Relaxed crystal structures

CdCO3 (R-3c), relaxed in PBE:
{"group": "R-3c", "cell": {"a": 4.998, "c": 16.641}, "sites": [["Cd", "6b", 0, 0, 0], ["C", "6a", 0, 0, 0.25], ["O", "18e", 0.2592, 0, 0.25]]}

Na2Ca2(CO3)3 (Amm2), relaxed in PBE:
{"group": "Amm2", "cell": {"a": 5, "b": 11.143, "c": 7.212}, "sites": [["Ca", "4e", 0.5, 0.2162, 0], ["Na", "2a", 0, 0, 0.9261], ["Na", "2b", 0.5, 0, 0.6127], ["C", "4d", 0, 0.2953, 0.1711], ["C", "2b", 0.5, 0, 0.2281], ["O", "4d", 0, 0.1978, 0.0758], ["O", "8f", 0.2259, 0.3449, 0.2166], ["O", "2b", 0.5, 0, 0.0451], ["O", "4e", 0.5, 0.1013, 0.3137]]}

La2O2(CO3) (Ama2), relaxed in PBE:
{"group": "Ama2", "cell": {"a": 16.049, "b": 7.046, "c": 4.142}, "sites": [["La", "8c", 0.0949, 0.333, 0], ["O", "8c", 0.0565, 0.6674, -0.001], ["O", "8c", 0.1786, 0.006, 0.9796], ["C", "4b", 0.25, 0.9643, 0.1102], ["O", "4b", 0.25, 0.8776, 0.3828]]}

NaLa(CO3)2 (Pmc21), relaxed in PBE:
{"group": "Pmc2_1", "cell": {"a": 5.221, "b": 6.523, "c": 7.277}, "sites": [["La", "2b", 0.5, 0.8647, 0], ["Na", "2a", 0, 0.4753, 0.198], ["C", "2a", 0, 0.0287, 0.1707], ["C", "2b", 0.5, 0.583, 0.4134], ["O", "2a", 0, 0.8548, 0.0861], ["O", "4c", 0.2172, 0.1161, 0.2074], ["O", "2b", 0.5, 0.7631, 0.3369], ["O", "4c", 0.2888, 0.4885, 0.45]]}

KLa(CO3)2 (Pmc21), relaxed in PBE:
{"group": "Pmc2_1", "cell": {"a": 5.125, "b": 6.577, "c": 8.759}, "sites": [["La", "2b", 0.5, 0.9931, 0], ["K", "2a", 0, 0.5844, 0.3095], ["C", "2a", 0, 0.0417, 0.187], ["C", "2b", 0.5, 0.4511, 0.5037], ["O", "2a", 0, 1.0896, 0.0444], ["O", "4c", 0.2235, 0.0145, 0.2538], ["O", "2b", 0.5, 0.6421, 0.4657], ["O", "4c", 0.283, 0.3529, 0.5199]]}

NaLa(CO3)2 (Pmc21), relaxed in PBE:
{"group": "Pmc2_1", "cell": {"a": 5.124, "b": 6.584, "c": 8.788}, "sites": [["La", "2b", 0.5, 0.9827, 0], ["Na", "2a", 0, 0.6237, 0.417], ["C", "2a", 0, -0.0031, 0.1945], ["C", "2b", 0.5, 0.4563, 0.4781], ["O", "2a", 0, 1.0728, 0.0586], ["O", "4c", 0.2225, -0.0445, 0.2568], ["O", "2b", 0.5, 0.6532, 0.4811], ["O", "4c", 0.2829, 0.3566, 0.4761]]}

NaPr(CO3)2 (Pmc21), relaxed in PBE:
{"group": "Pmc2_1", "cell": {"a": 5.188, "b": 6.478, "c": 7.223}, "sites": [["Pr", "2b", 0.5, 0.866, 0], ["Na", "2a", 0, 0.476, 0.1981], ["C", "2a", 0, 0.0295, 0.171], ["C", "2b", 0.5, 0.5833, 0.4134], ["O", "2a", 0, 0.8556, 0.0842], ["O", "4c", 0.219, 0.1166, 0.2082], ["O", "2b", 0.5, 0.7654, 0.3371], ["O", "4c", 0.288, 0.4879, 0.4499]]}

Pr2O2(CO3) (Ama2), relaxed in PBE:
{"group": "Ama2", "cell": {"a": 15.923, "b": 6.976, "c": 4.111}, "sites": [["Pr", "8c", 0.0949, 0.3322, 0], ["O", "8c", 0.0578, 0.6678, 0.9974], ["O", "8c", 0.178, 0.0069, 0.9753], ["C", "4b", 0.25, 0.9651, 0.107], ["O", "4b", 0.25, 0.8782, 0.3817]]}

BaCO3 (R3m), relaxed in PBE:
{"group": "R3m", "cell": {"a": 5.368, "c": 9.413}, "sites": [["Ba", "3a", 0, 0, 0], ["C", "3a", 0, 0, 0.448], ["O", "9b", 0.1395, 0.8605, 0.4453]]}

RbLa(CO3)2 (Pmc21), relaxed in PBE:
{"group": "Pmc2_1", "cell": {"a": 5.143, "b": 6.637, "c": 8.863}, "sites": [["La", "2b", 0.5, 1.0058, 0], ["Rb", "2a", 0, 0.5609, 0.2884], ["C", "2a", 0, 0.035, 0.1897], ["C", "2b", 0.5, 0.4362, 0.5008], ["O", "2a", 0, 0.0942, 0.051], ["O", "4c", 0.2229, 0.003, 0.2545], ["O", "2b", 0.5, 0.6295, 0.4778], ["O", "4c", 0.2844, 0.3368, 0.5105]]}

La2(CO3)3 (Amm2), relaxed in PBE:
{"group": "Amm2", "cell": {"a": 4.992, "b": 11.148, "c": 7.935}, "sites": [["La", "4e", 0.5, 0.2195, 0], ["C", "4d", 0, 0.2997, 0.1809], ["C", "2b", 0.5, 0, 0.2325], ["O", "4d", 0, 0.2267, 0.0511], ["O", "8f", 0.2287, 0.3334, 0.2377], ["O", "2b", 0.5, 0, 0.0668], ["O", "4e", 0.5, 0.1018, 0.3078]]}

NaNd(CO3)2 (Pmc21), relaxed in PBE:
{"group": "Pmc2_1", "cell": {"a": 5.167, "b": 6.451, "c": 7.169}, "sites": [["Nd", "2b", 0.5, 0.8656, 0], ["Na", "2a", 0, 0.4759, 0.1978], ["C", "2a", 0, 0.0289, 0.1708], ["C", "2b", 0.5, 0.5826, 0.413], ["O", "2a", 0, 0.8547, 0.083], ["O", "4c", 0.2202, 0.1161, 0.2083], ["O", "2b", 0.5, 0.7654, 0.336], ["O", "4c", 0.2875, 0.4864, 0.4499]]}
